Relaxed structures: P21/c HfO2(111) on P21/c TaON(111)

1 cell of HfO2(111) on 1 of TaON(111), with [1-10] along [1-10]; the film is strained by −2.0% and −2.7% in the plane and +2.2% along its normal. The learned potential PET-MAD placed the film on the substrate, for up to three pairs of terminations. DFT then relaxed up to 6 Å on each side of the interface, with the rest of the substrate held and the rest of the film rigid, and the same atoms of each slab alone.

The interface (28 Hf, 28 N, 84 O and 28 Ta atoms), relaxed in r2SCAN+rVV10:
168
Lattice="7.0629 0 0 -2.9811 6.5724 0 0 0 51.84" pbc="T T F"
O 5.91 1.252 6.569
N 3.018 1.913 6.77
O -1.968 6.114 6.897
N 1.325 5.186 6.991
Ta 2.74 0.034 7.484
Ta 3.065 6.147 7.519
Ta 4.819 2.42 7.747
Ta 1.749 3.251 7.721
O -0.311 3.184 8.134
N 3.544 4.091 8.062
N 4.56 0.675 8.608
O 1.756 1.409 8.793
O -0.534 5.623 9.23
N 3.713 6.269 9.451
O 1.592 3.898 9.672
N 4.868 2.898 9.843
Ta -0.428 3.874 10.21
Ta 3.491 4.359 10.191
Ta 1.394 0.411 10.497
Ta 5.268 0.871 10.501
N -0.013 1.858 10.844
O 3.285 0.847 11.027
N -1.863 5.051 11.252
O 2.423 5.738 11.51
O 3.019 3.359 11.94
N 0.247 4.057 12.179
O 5.137 1.705 12.445
N 1.363 0.686 12.601
Ta -0.031 2.146 12.946
Ta 3.158 1.655 12.994
Ta 1.988 4.742 13.239
Ta -1.202 5.234 13.191
N 0.593 6.202 13.585
O 3.882 5.183 13.74
N 1.71 2.832 14.006
O -1.063 3.529 14.245
O -0.46 1.133 14.681
N 3.831 1.831 14.921
O -1.323 6.051 15.186
N 1.966 5.033 15.342
Ta 3.761 6.001 15.735
Ta 0.572 6.493 15.687
Ta 2.382 3.008 15.932
Ta 5.572 2.516 15.98
N 4.178 3.976 16.326
O 0.404 2.958 16.481
N 5.294 0.606 16.747
O 2.521 1.304 16.986
O 0.144 5.479 17.422
N -2.629 6.177 17.662
O 2.261 3.826 17.927
N 5.55 2.807 18.083
Ta 4.156 4.267 18.428
Ta 0.282 3.775 18.476
Ta 2.093 0.29 18.721
Ta 5.966 0.782 18.673
N 0.699 1.75 19.067
O 3.988 0.732 19.222
N -1.166 4.952 19.488
O 3.124 5.65 19.727
O 3.731 3.256 20.165
N 0.952 3.954 20.401
O 5.844 1.596 20.663
N 2.073 0.581 20.821
Ta 3.865 1.551 21.216
Ta 0.678 2.037 21.163
Ta -0.498 5.134 21.417
Ta 2.686 4.638 21.459
N 1.293 6.089 21.821
O 4.584 5.09 21.971
N 2.416 2.732 22.226
O -0.362 3.411 22.455
O 0.239 1.013 22.88
N 4.538 1.728 23.13
O -0.63 5.963 23.419
N 2.68 4.933 23.564
Ta 1.284 6.393 23.931
Ta -2.603 5.886 23.956
Ta 3.111 2.919 24.149
Ta -0.781 2.41 24.179
N 4.922 3.862 24.547
O 1.091 2.811 24.711
N 6.019 0.511 24.954
O 3.25 1.245 25.214
O 0.805 5.391 25.635
O -1.927 6.073 25.904
O 2.968 3.738 26.137
O -0.778 2.694 26.351
Hf 1.067 3.674 26.726
Hf 4.824 4.131 26.789
Hf 2.867 0.209 26.952
Hf 6.621 0.672 27.013
O 1.431 1.643 27.401
O 4.705 0.537 27.632
O -0.421 4.853 27.809
O 3.949 5.56 28.097
O 4.338 3.089 28.495
O 1.653 3.835 28.785
O -0.496 1.599 29.008
O 2.781 0.456 29.223
Hf 4.659 1.422 29.616
Hf 1.354 1.904 29.683
Hf 3.485 4.528 29.8
Hf 0.18 5.014 29.881
O 2.054 5.97 30.271
O -1.731 4.844 30.492
O 3.18 2.605 30.7
O 0.501 3.339 30.995
O 0.895 0.863 31.381
O 5.257 1.585 31.668
O 0.13 5.902 31.873
O 3.411 4.791 32.091
Hf -1.783 5.747 32.483
Hf 1.977 6.228 32.561
Hf 0.012 2.289 32.68
Hf 3.771 2.77 32.757
O -1.422 3.726 33.149
O 1.858 2.615 33.367
O 6.775 0.36 33.572
O 4.075 1.082 33.86
O 1.493 5.186 34.254
O -1.207 5.909 34.542
O 3.71 3.653 34.747
O -0.073 2.542 34.965
Hf 1.796 3.499 35.356
Hf -1.507 3.98 35.434
Hf 3.591 0.041 35.553
Hf 0.288 0.521 35.631
O 2.157 1.478 36.023
O 5.438 0.367 36.24
O 0.31 4.684 36.445
O -2.389 5.406 36.734
O 5.072 2.938 37.128
O 2.372 3.66 37.416
O 0.226 1.405 37.621
O 3.506 0.293 37.838
Hf 5.376 1.25 38.23
Hf 2.072 1.731 38.308
Hf 4.189 4.364 38.427
Hf 0.886 4.845 38.505
O 2.755 5.802 38.897
O -1.027 4.691 39.114
O 3.889 2.435 39.319
O 1.19 3.158 39.607
O 1.613 0.716 40.022
O 5.962 1.42 40.3
O 0.845 5.68 40.494
O 4.122 4.624 40.725
Hf -1.078 5.59 41.082
Hf 2.68 6.056 41.185
Hf 0.697 2.137 41.317
Hf 4.482 2.599 41.418
O -0.749 3.569 41.776
O 2.533 2.57 42.003
O 0.433 0.218 42.207
O 4.681 0.862 42.422
O 2.412 5.091 42.951
O -0.45 5.752 43.092
O 4.482 3.252 43.543
O 0.6 2.413 43.619
Hf 2.474 3.288 43.964
Hf -0.751 4.002 44.046
Hf 1.407 6.5 44.22
Hf 0.916 0.319 44.269
O 2.738 1.277 44.748
O 6.097 0.527 44.955
O 1.123 4.554 45.009
O -1.754 5.205 45.254

The strained slab of P21/c HfO2(111) alone (28 Hf and 56 O atoms), relaxed in r2SCAN+rVV10:
84
Lattice="7.0629 0 0 -2.9811 6.5724 0 0 0 33.6" pbc="T T F"
O 0.854 5.382 7.052
O -2.033 6.031 7.293
O 3.042 3.477 7.363
O -0.673 2.739 7.557
Hf 1.153 3.695 8.03
Hf 4.749 4.083 8.083
Hf 2.822 0.015 8.25
Hf 6.659 0.729 8.334
O 1.469 1.604 8.684
O 4.657 0.75 8.767
O -0.451 4.833 9.203
O 3.758 5.504 9.355
O 4.456 3.15 9.877
O 1.646 3.802 10.087
O -0.463 1.451 10.297
O 2.817 0.444 10.516
Hf 4.652 1.414 10.881
Hf 1.376 1.877 10.978
Hf 3.481 4.533 11.114
Hf 0.173 4.997 11.212
O 2.037 5.965 11.572
O -1.748 4.902 11.803
O 3.171 2.594 11.995
O 0.466 3.304 12.276
O 0.885 0.861 12.687
O 5.248 1.583 12.974
O 0.121 5.9 13.179
O 3.401 4.789 13.397
Hf -1.792 5.745 13.789
Hf 1.967 6.226 13.866
Hf 0.002 2.287 13.986
Hf 3.762 2.768 14.063
O -1.431 3.724 14.455
O 1.849 2.613 14.672
O 6.765 0.358 14.878
O 4.066 1.08 15.166
O 1.484 5.184 15.56
O -1.217 5.907 15.848
O 3.7 3.651 16.053
O -0.082 2.54 16.27
Hf 1.787 3.497 16.662
Hf -1.516 3.978 16.74
Hf 3.582 0.039 16.859
Hf 0.278 0.519 16.937
O 2.148 1.476 17.329
O 5.428 0.365 17.546
O 0.301 4.682 17.751
O -2.399 5.404 18.039
O 5.063 2.936 18.434
O 2.363 3.658 18.721
O 0.217 1.403 18.926
O 3.497 0.291 19.144
Hf 5.367 1.248 19.536
Hf 2.063 1.729 19.614
Hf 4.18 4.362 19.733
Hf 0.876 4.843 19.81
O 2.746 5.8 20.202
O -1.036 4.688 20.42
O 3.88 2.433 20.625
O 1.181 3.156 20.913
O 1.604 0.714 21.328
O 5.953 1.418 21.606
O 0.836 5.678 21.8
O 4.113 4.622 22.031
Hf -1.087 5.588 22.388
Hf 2.671 6.054 22.491
Hf 0.688 2.135 22.623
Hf 4.473 2.597 22.724
O -0.758 3.567 23.082
O 2.523 2.568 23.309
O 0.423 0.216 23.513
O 4.672 0.86 23.728
O 2.402 5.09 24.257
O -0.459 5.75 24.398
O 4.473 3.25 24.849
O 0.591 2.411 24.924
Hf 2.464 3.286 25.27
Hf -0.76 4 25.352
Hf 1.398 6.498 25.526
Hf 0.907 0.317 25.575
O 2.728 1.275 26.054
O 6.088 0.525 26.261
O 1.114 4.552 26.315
O -1.763 5.203 26.56
